Relaxed surfaces of MgCd2O3 (C2/m)

Miller indices refer to the conventional cell with roughly a = 5.5 Å, b = 9.6 Å, c = 5.6 Å, beta = 109.2°. A slab's termination, or an adsorbate's site, needn't be the most stable one. Unless it was free, the lattice is the bulk crystal's, which may come from another functional.

A (131) slab with H added as an adsorbate (16 Cd, 1 H, 8 Mg and 24 O atoms), relaxed in r2SCAN with the first 24 atoms held:
49
Lattice="7.2146 0 0 2.9332 8.6472 0 0 0 21.4429" pbc="T T F"
Cd 6.082 0.323 6.011
Cd 1.793 1.794 6.012
O 6.784 2.543 6.012
O 2.641 4.006 6.018
Cd 7.567 4.669 6.029
Cd 6.148 7.519 6.019
O 3.95 8.14 5.972
O 3.961 1.177 6.141
O 5.256 5.298 6.057
Mg 4.635 3.243 6.202
Mg 3.244 6.062 6.19
O 8.378 6.76 6.154
O 4.655 3.101 8.248
O 5.948 0.262 8.341
Mg 3.945 1.046 8.319
Cd 6.866 2.488 8.332
Cd 2.496 3.929 8.338
Cd 5.42 5.4 8.34
O 3.164 6.163 8.258
Mg 8.286 6.835 8.34
O 6.291 7.624 8.301
Cd 3.982 8.281 8.325
O 1.887 1.715 8.424
O 7.595 4.788 8.444
O 8.28 6.723 10.532
Cd 6.105 0.367 10.601
O 3.852 1.116 10.562
Mg 1.801 1.801 10.632
O 7.007 2.582 10.627
Cd 4.697 3.226 10.596
Mg 7.601 4.664 10.606
Cd 3.261 6.086 10.593
Cd 6.186 7.572 10.553
O 2.383 3.871 10.671
O 5.532 5.379 10.729
O 4.067 8.369 10.75
O 1.791 1.632 12.829
O 7.472 4.778 12.814
Mg 5.386 5.328 12.773
Mg 3.932 8.287 12.772
O 6.156 0.271 12.945
Cd 3.994 1.156 12.94
O 3.441 6.176 12.887
Cd 8.411 6.78 12.921
Cd 6.899 2.536 12.966
O 4.732 3.36 12.97
Cd 2.505 3.961 12.959
O 5.89 7.448 13.32
H 5.975 7.468 14.283

A (131) slab (16 Cd, 8 Mg and 24 O atoms), relaxed in r2SCAN with the first 24 atoms held:
48
Lattice="7.2146 0 0 2.9332 8.6472 0 0 0 21.4429" pbc="T T F"
Cd 6.082 0.323 6.011
Cd 1.793 1.794 6.012
O 6.784 2.543 6.012
O 2.641 4.006 6.018
Cd 7.567 4.669 6.029
Cd 6.148 7.519 6.019
O 3.95 8.14 5.972
O 3.961 1.177 6.141
O 5.256 5.298 6.057
Mg 4.635 3.243 6.202
Mg 3.244 6.062 6.19
O 8.378 6.76 6.154
O 4.655 3.101 8.248
O 5.948 0.262 8.341
Mg 3.945 1.046 8.319
Cd 6.866 2.488 8.332
Cd 2.496 3.929 8.338
Cd 5.42 5.4 8.34
O 3.164 6.163 8.258
Mg 8.286 6.835 8.34
O 6.291 7.624 8.301
Cd 3.982 8.281 8.325
O 1.887 1.715 8.424
O 7.595 4.788 8.444
O 3.855 1.133 10.518
O 8.293 6.71 10.497
Cd 6.089 0.361 10.61
Mg 1.794 1.804 10.625
O 7.005 2.586 10.601
Cd 4.69 3.215 10.618
O 2.383 3.872 10.64
Mg 7.602 4.66 10.605
Cd 3.252 6.096 10.603
Cd 6.176 7.566 10.604
O 5.51 5.333 10.684
O 4.02 8.395 10.695
Mg 5.431 5.435 12.75
Mg 4.039 8.252 12.738
O 1.778 1.677 12.8
O 7.509 4.738 12.785
O 6.176 0.299 12.93
Cd 3.947 1.052 12.928
Cd 6.87 2.525 12.932
Cd 2.526 3.976 12.924
O 3.419 6.191 12.883
Cd 8.321 6.827 12.912
O 6.029 7.494 12.927
O 4.725 3.35 12.971
